Relaxed crystal structures

BaFe2Al9H2 (Cmmm), relaxed in r2SCAN:
{"group": "Cmmm", "cell": {"a": 7.798, "b": 14.16, "c": 3.969}, "sites": [["Ba", "2a", 0, 0, 0], ["Fe", "4i", 0, 0.3398, 0], ["Al", "2b", 0.5, 0, 0], ["Al", "4e", 0.25, 0.25, 0], ["Al", "4j", 0, 0.2154, 0.5], ["Al", "8q", 0.3261, 0.1192, 0.5], ["H", "4h", 0.2306, 0, 0.5]]}

BaMn2Al9 (P6/mmm), relaxed in r2SCAN:
{"group": "P6/mmm", "cell": {"a": 8.124, "c": 3.935}, "sites": [["Ba", "1a", 0, 0, 0], ["Mn", "2c", "1/3", "2/3", 0], ["Al", "3f", 0.5, 0, 0], ["Al", "6m", 0.2158, 0.4316, 0.5]]}

BaOs2Al9 (P6/mmm), relaxed in r2SCAN:
{"group": "P6/mmm", "cell": {"a": 8.229, "c": 4.016}, "sites": [["Ba", "1a", 0, 0, 0], ["Os", "2c", "1/3", "2/3", 0], ["Al", "3f", 0.5, 0, 0], ["Al", "6m", 0.2143, 0.4286, 0.5]]}
